Relaxed structures from a DFT study of one Fe atom on free-standing graphene with a trivacancy

They can include metastable forms and reference structures, such as a clean host or a free molecule. Learned potentials proposed many of the starting structures, and made any amorphous part.

A slab (C69Fe), relaxed in r2SCAN+rVV10:
70
Lattice="14.7285 0 0 -7.3642 12.7552 0 0 0 14" pbc="T T F"
C 2.444 0.017 0.019
C 4.911 0.122 0.019
C 7.379 0.14 0.019
C 9.852 0.154 0.019
C 12.323 0.195 0.02
C 2.372 1.44 0.02
C 4.885 1.53 0.019
C -0.071 1.566 0.021
C 7.356 1.557 0.019
C 9.814 1.569 0.02
C 12.25 1.602 0.021
C 1.158 2.225 0.02
C 3.633 2.193 0.019
C -1.247 2.325 0.021
C 6.121 2.254 0.019
C 8.581 2.271 0.02
C 11.027 2.293 0.021
C 3.654 3.634 0.018
C -1.241 3.724 0.02
C 1.21 3.657 0.019
C 6.124 3.669 0.018
C 8.581 3.69 0.02
C 11.033 3.712 0.021
C -2.469 4.425 0.02
C 0 4.398 0.019
C 2.44 4.366 0.018
C 4.889 4.363 0.018
C 7.354 4.39 0.019
C 9.809 4.41 0.02
C -2.457 5.833 0.02
C 0.012 5.816 0.019
C 2.458 5.789 0.017
C 4.909 5.794 0.017
C 7.366 5.814 0.018
C 9.818 5.826 0.02
C -3.683 6.538 0.02
C -1.214 6.525 0.019
C 1.241 6.517 0.018
C 3.687 6.502 0.017
C 6.144 6.522 0.017
C 8.593 6.529 0.019
C -1.204 7.938 0.019
C 1.251 7.938 0.017
C 3.7 7.925 0.017
C -3.671 7.954 0.02
C 6.164 7.952 0.017
C 8.609 7.954 0.019
C -2.43 8.639 0.019
C 0.027 8.646 0.018
C 2.482 8.648 0.017
C 4.926 8.635 0.017
C -4.897 8.665 0.019
C 7.404 8.676 0.018
C -4.883 10.096 0.019
C -2.418 10.053 0.019
C 0.034 10.067 0.018
C 2.492 10.074 0.018
C 4.937 10.053 0.017
C 7.422 10.135 0.017
C -3.626 10.743 0.019
C 6.146 10.736 0.018
C -1.192 10.768 0.019
C 1.257 10.779 0.018
C 3.716 10.784 0.018
C -6.037 10.873 0.018
C -3.682 12.148 0.019
C -1.212 12.179 0.019
C 1.254 12.195 0.019
C 3.744 12.216 0.019
Fe 6.829 12.427 0.022

A slab (C69Fe), relaxed in r2SCAN+rVV10:
70
Lattice="14.7285 0 0 -7.3642 12.7552 0 0 0 14" pbc="T T F"
C 4.888 0.144 6.99
C 7.378 0.139 6.99
C 9.876 0.145 6.992
C 2.43 0.173 6.991
C 12.387 0.172 6.992
C -0.017 1.582 6.991
C 2.424 1.558 6.991
C 4.896 1.553 6.991
C 7.37 1.554 6.991
C 9.842 1.554 6.992
C 12.296 1.574 6.992
C -1.209 2.315 6.992
C 1.19 2.288 6.992
C 3.668 2.26 6.992
C 6.136 2.255 6.992
C 8.602 2.256 6.993
C 11.063 2.269 6.993
C -1.223 3.723 6.994
C 1.215 3.705 6.993
C 3.67 3.678 6.994
C 6.135 3.665 6.996
C 8.598 3.668 6.997
C 11.056 3.689 6.996
C -2.457 4.418 6.996
C 0 4.426 6.994
C 2.448 4.401 6.995
C 4.9 4.373 6.997
C 7.366 4.367 6.999
C 9.829 4.382 6.998
C -2.459 5.832 6.998
C 0 5.842 6.996
C 2.452 5.816 6.997
C 4.9 5.785 7.001
C 7.365 5.78 7.003
C 9.827 5.794 7.001
C -3.689 6.529 7
C -1.229 6.545 6.997
C 1.229 6.54 6.997
C 3.682 6.512 7
C 6.131 6.476 7.005
C 8.598 6.482 7.005
C 3.689 7.931 7.001
C 6.131 7.882 7.008
C 8.597 7.89 7.007
C -3.698 7.952 7.001
C -1.233 7.961 6.997
C 1.234 7.959 6.997
C 7.365 8.545 7.01
C 4.92 8.624 7.005
C -4.932 8.651 7.004
C -2.47 8.663 6.997
C 0.002 8.666 6.995
C 2.471 8.658 6.998
C 7.361 9.943 7.01
C -4.966 10.088 7.001
C -2.482 10.084 6.994
C 0.004 10.084 6.993
C 2.487 10.082 6.996
C 4.944 10.05 7.003
C 6.185 10.692 7.006
C -3.717 10.779 6.995
C -1.234 10.785 6.992
C 1.244 10.785 6.992
C 3.724 10.78 6.997
C 8.511 10.752 7.004
C -3.737 12.204 6.991
C -1.232 12.195 6.99
C 1.26 12.196 6.991
C 3.785 12.211 6.993
Fe 7.135 12.367 6.993

A slab (C69), relaxed in r2SCAN+rVV10:
69
Lattice="14.7285 0 0 -7.3642 12.7552 0 0 0 14" pbc="T T F"
C 4.91 0.118 6.984
C 7.366 0.127 6.978
C 9.822 0.118 6.984
C 2.405 1.379 7.01
C 12.327 1.379 7.01
C 4.905 1.528 6.994
C 9.827 1.528 6.994
C 0.002 1.606 7.024
C 7.366 1.553 6.987
C -1.224 2.194 7.021
C 1.227 2.194 7.021
C 3.649 2.171 7.005
C 11.083 2.171 7.006
C 6.137 2.261 6.994
C 8.595 2.261 6.994
C -1.234 3.635 7.02
C 1.238 3.635 7.02
C 3.674 3.63 7.011
C 11.058 3.63 7.011
C 6.141 3.686 7.003
C 8.591 3.686 7.003
C 0.002 4.336 7.019
C -2.458 4.36 7.015
C 2.462 4.36 7.015
C 4.904 4.383 7.009
C 7.366 4.414 7.006
C 9.828 4.383 7.009
C -2.466 5.788 7.009
C 0.002 5.765 7.009
C 2.469 5.788 7.009
C 4.924 5.831 7.009
C 9.808 5.831 7.01
C 7.366 5.859 7.01
C -3.692 6.527 7.007
C -1.225 6.48 7.004
C 1.229 6.48 7.003
C 3.695 6.527 7.006
C 6.153 6.59 7.009
C 8.579 6.59 7.01
C -1.224 7.901 6.991
C 1.227 7.901 6.99
C -3.696 7.959 6.999
C 3.7 7.959 6.998
C 6.168 8.061 7.007
C 8.564 8.061 7.008
C -2.447 8.619 6.989
C 0.002 8.611 6.983
C 2.451 8.619 6.988
C -4.92 8.719 7.001
C 4.924 8.72 7
C 7.366 8.874 7.007
C -2.429 10.034 6.981
C 0.002 10.038 6.976
C 2.433 10.034 6.981
C -4.902 10.152 6.997
C 4.906 10.152 6.996
C 7.366 10.495 7.005
C -3.624 10.741 6.986
C 3.627 10.741 6.986
C -1.21 10.751 6.976
C 1.214 10.751 6.976
C -5.984 11.092 7.003
C 5.987 11.092 7.002
C -3.673 12.144 6.988
C 3.676 12.144 6.988
C -1.221 12.167 6.977
C 1.224 12.167 6.977
C -4.972 12.671 7.001
C 4.976 12.67 7.001
